Relaxed structures: Si0.0625Ge0.9375/Si0.875Sn0.125 on Si0.375Ge0.625(001)

Each layer is strained to the substrate's lattice, and an alloy is one quasirandom cell.

Bulk Si0.875Sn0.125, strained in its (001) plane (28 Si and 4 Sn atoms), relaxed in r2SCAN+rVV10:
32
Lattice="7.8743 0 0 0 7.8743 0 0 0 11.1266" pbc="T T T"
Si 0.022 0.003 0.696
Si 0.042 3.947 0.719
Si 3.902 4.028 0.847
Si 3.917 7.789 0.824
Si 1.933 3.95 2.113
Si 5.946 3.972 2.09
Si 5.944 7.836 2.088
Si 1.932 7.858 2.114
Si 1.854 1.983 3.357
Si 6.022 1.965 3.382
Si 1.947 5.881 3.477
Si 5.928 5.904 3.505
Si 0.039 1.984 4.808
Sn 3.905 1.98 4.818
Si 0.022 5.886 4.833
Si 3.915 5.875 4.848
Si 0.132 7.865 6.101
Si 0.027 3.944 6.201
Si 3.79 7.759 6.235
Si 3.922 4.027 6.333
Sn 5.938 0.066 7.548
Si 5.95 3.886 7.552
Si 1.917 7.834 7.645
Si 1.934 3.97 7.652
Si 1.858 1.967 8.935
Si 6.032 2.095 9.027
Si 1.938 5.902 9.076
Sn 5.908 5.805 9.187
Si 0.03 1.995 10.442
Sn 3.924 1.988 10.445
Si 0.132 5.899 10.558
Si 3.789 5.895 10.573

A superlattice of the two layers (45 Ge, 46 Si and 5 Sn atoms), relaxed in r2SCAN:
96
Lattice="7.8743 0 0 0 7.8743 0 0 0 33.7482" pbc="T T T"
Ge 7.864 3.937 0.624
Ge 0.014 0.008 0.662
Ge 3.944 4.067 0.723
Ge 3.917 7.753 0.763
Ge 1.943 3.962 2.101
Ge 5.929 3.968 2.118
Si 1.943 7.854 2.108
Ge 5.927 7.85 2.13
Ge 1.97 1.945 3.491
Ge 5.9 1.974 3.524
Ge 1.926 5.935 3.542
Ge 5.942 5.907 3.585
Ge 0.005 1.967 4.95
Ge 3.928 1.967 4.954
Ge 0.008 5.91 5.035
Ge 3.926 5.91 4.955
Ge 0.001 0.025 6.428
Ge 3.934 0.002 6.396
Ge 0.005 3.915 6.423
Ge 3.929 3.938 6.392
Ge 1.978 0.012 7.847
Ge 5.895 0.012 7.845
Ge 1.977 3.925 7.847
Ge 5.895 3.926 7.846
Ge 2 1.969 9.297
Ge 5.874 1.964 9.304
Ge 1.97 5.905 9.265
Ge 5.905 5.91 9.272
Ge 0.006 1.963 10.707
Si 3.931 1.964 10.705
Ge 0.006 5.908 10.706
Ge 3.932 5.908 10.706
Ge 3.906 0.032 12.122
Ge 0.003 3.933 12.135
Ge 3.935 3.902 12.103
Ge 0.031 -0.001 12.155
Ge 5.895 0.008 13.539
Si 1.979 0.006 13.555
Ge 1.98 3.924 13.559
Ge 5.896 3.921 13.551
Ge 1.97 1.934 14.983
Ge 5.909 1.956 14.993
Ge 1.991 5.932 14.951
Ge 5.884 5.908 14.953
Ge 0 1.952 16.437
Ge 3.942 1.952 16.433
Ge 3.945 5.911 16.428
Ge 7.868 5.91 16.351
Si 3.951 3.933 17.799
Si 7.865 3.972 17.752
Si 7.871 7.825 17.786
Si 3.948 7.867 17.831
Si 1.951 3.963 19.067
Si 5.93 3.951 19.139
Si 1.952 7.834 19.126
Si 5.93 7.846 19.157
Si 1.85 1.991 20.337
Si 6.03 1.964 20.446
Si 1.981 5.864 20.488
Si 5.901 5.894 20.54
Si 0.061 1.986 21.836
Sn 3.886 1.983 21.838
Si 0.03 5.877 21.833
Si 3.913 5.866 21.898
Si 0.143 7.856 23.118
Si 0.036 3.947 23.225
Si 3.786 7.764 23.266
Si 3.92 4.018 23.373
Sn 5.945 0.067 24.574
Si 5.955 3.885 24.581
Si 1.934 3.971 24.687
Si 1.917 7.83 24.678
Si 1.856 1.968 25.966
Si 6.036 2.098 26.062
Si 1.94 5.9 26.11
Sn 5.909 5.803 26.226
Si 0.036 2.003 27.477
Sn 3.919 1.996 27.481
Si 0.14 5.896 27.597
Si 3.782 5.891 27.616
Si 0.027 0.01 28.848
Si 0.055 3.947 28.898
Si 3.885 4.029 29.031
Si 3.909 7.793 28.981
Si 5.946 3.981 30.244
Si 5.946 7.841 30.223
Si 1.926 0 30.281
Si 1.927 3.949 30.338
Si 6.017 1.965 31.511
Si 1.854 1.961 31.591
Si 5.936 5.921 31.648
Si 1.936 5.924 31.668
Sn 3.954 1.96 33.006
Si 7.855 1.961 32.982
Si 3.937 5.924 32.982
Si 7.87 5.922 33.019
